Relaxed crystal structures

Ba2EuCu4O8 (Cmmm), relaxed in r2SCAN:
{"group": "Cmmm", "cell": {"a": 3.866, "b": 27.154, "c": 3.883}, "sites": [["Ba", "4i", 0, 0.1356, 0], ["Eu", "2a", 0, 0, 0], ["Cu", "4j", 0, 0.2869, 0.5], ["Cu", "4j", 0, 0.4376, 0.5], ["O", "4i", 0, 0.445, 0], ["O", "4j", 0, 0.0543, 0.5], ["O", "4j", 0, 0.2181, 0.5], ["O", "4j", 0, 0.3538, 0.5]]}

BaCu6O8 (Fm-3m), relaxed in r2SCAN:
{"group": "Fm-3m", "cell": {"a": 9.433}, "sites": [["Ba", "4a", 0, 0, 0], ["Cu", "24d", 0, 0.25, 0.25], ["O", "32f", 0.1517, 0.1517, 0.1517]]}

BaCu2O4 (Cmmm), relaxed in r2SCAN:
{"group": "Cmmm", "cell": {"a": 11.334, "b": 5.332, "c": 3.792}, "sites": [["Ba", "2c", 0.5, 0, 0.5], ["Cu", "4g", 0.2454, 0, 0], ["O", "8p", 0.1418, 0.2594, 0]]}

BaSrCu5O8 (Pmmm), relaxed in r2SCAN:
{"group": "Pmmm", "cell": {"a": 11.242, "b": 5.434, "c": 3.655}, "sites": [["Ba", "1d", 0.5, 0, 0.5], ["Sr", "1g", 0, 0.5, 0.5], ["Cu", "1a", 0, 0, 0], ["Cu", "2i", 0.2402, 0, 0], ["Cu", "2k", 0.249, 0.5, 0], ["O", "4y", 0.1233, 0.2452, 0], ["O", "4y", 0.3521, 0.2328, 0]]}

BaSrCu4O8 (Cmmm), relaxed in r2SCAN:
{"group": "Cmmm", "cell": {"a": 6.825, "b": 5.325, "c": 11.347}, "sites": [["Ba", "2a", 0, 0, 0], ["Sr", "2d", 0, 0, 0.5], ["Cu", "8o", 0.2618, 0, 0.2577], ["O", "8m", 0.25, 0.25, 0.1495], ["O", "8m", 0.25, 0.25, 0.3663]]}

BaLaCu4O8 (Cmmm), relaxed in r2SCAN:
{"group": "Cmmm", "cell": {"a": 6.598, "b": 5.367, "c": 11.327}, "sites": [["Ba", "2a", 0, 0, 0], ["La", "2d", 0, 0, 0.5], ["Cu", "8o", 0.2663, 0, 0.2608], ["O", "8m", 0.25, 0.25, 0.1524], ["O", "8m", 0.25, 0.25, 0.3743]]}

BaCu6O8 (Cmmm), relaxed in r2SCAN:
{"group": "Cmmm", "cell": {"a": 6.13, "b": 5.533, "c": 11.075}, "sites": [["Ba", "2a", 0, 0, 0], ["Cu", "8o", 0.256, 0, 0.2694], ["Cu", "4j", 0, 0.2481, 0.5], ["O", "8m", 0.25, 0.25, 0.1608], ["O", "8m", 0.25, 0.25, 0.3866]]}

BaCu2Pd4O8 (Cmmm), relaxed in r2SCAN:
{"group": "Cmmm", "cell": {"a": 5.829, "b": 5.93, "c": 11.463}, "sites": [["Ba", "2a", 0, 0, 0], ["Pd", "8o", 0.2556, 0, 0.2674], ["Cu", "4j", 0, 0.2479, 0.5], ["O", "8m", 0.25, 0.25, 0.1538], ["O", "8m", 0.25, 0.25, 0.3903]]}

BaLaCu4O8 (Immm), relaxed in r2SCAN:
{"group": "Immm", "cell": {"a": 6.797, "b": 5.371, "c": 11.08}, "sites": [["Ba", "2a", 0, 0, 0], ["La", "2c", 0.5, 0.5, 0], ["Cu", "8m", 0.2667, 0, 0.2492], ["O", "16o", 0.2694, 0.2552, 0.1375]]}

BaLaCu4O8 (I-4), relaxed in r2SCAN:
{"group": "I-4", "cell": {"a": 6.058, "c": 9.604}, "sites": [["Ba", "2b", 0, 0, 0.5], ["La", "2c", 0, 0.5, 0.25], ["Cu", "8g", 0.2451, 1.0145, 0.1249], ["O", "8g", 0.1207, 0.267, 0.0487], ["O", "8g", 0.3289, 0.7509, 0.2085]]}

BaLaCu4O8 (Pmmm), relaxed in r2SCAN:
{"group": "Pmmm", "cell": {"a": 6.809, "b": 5.373, "c": 5.567}, "sites": [["Ba", "1a", 0, 0, 0], ["La", "1f", 0.5, 0.5, 0], ["Cu", "2j", 0.288, 0, 0.5], ["Cu", "2l", 0.2563, 0.5, 0.5], ["O", "8A", 0.2697, 0.2573, 0.2745]]}
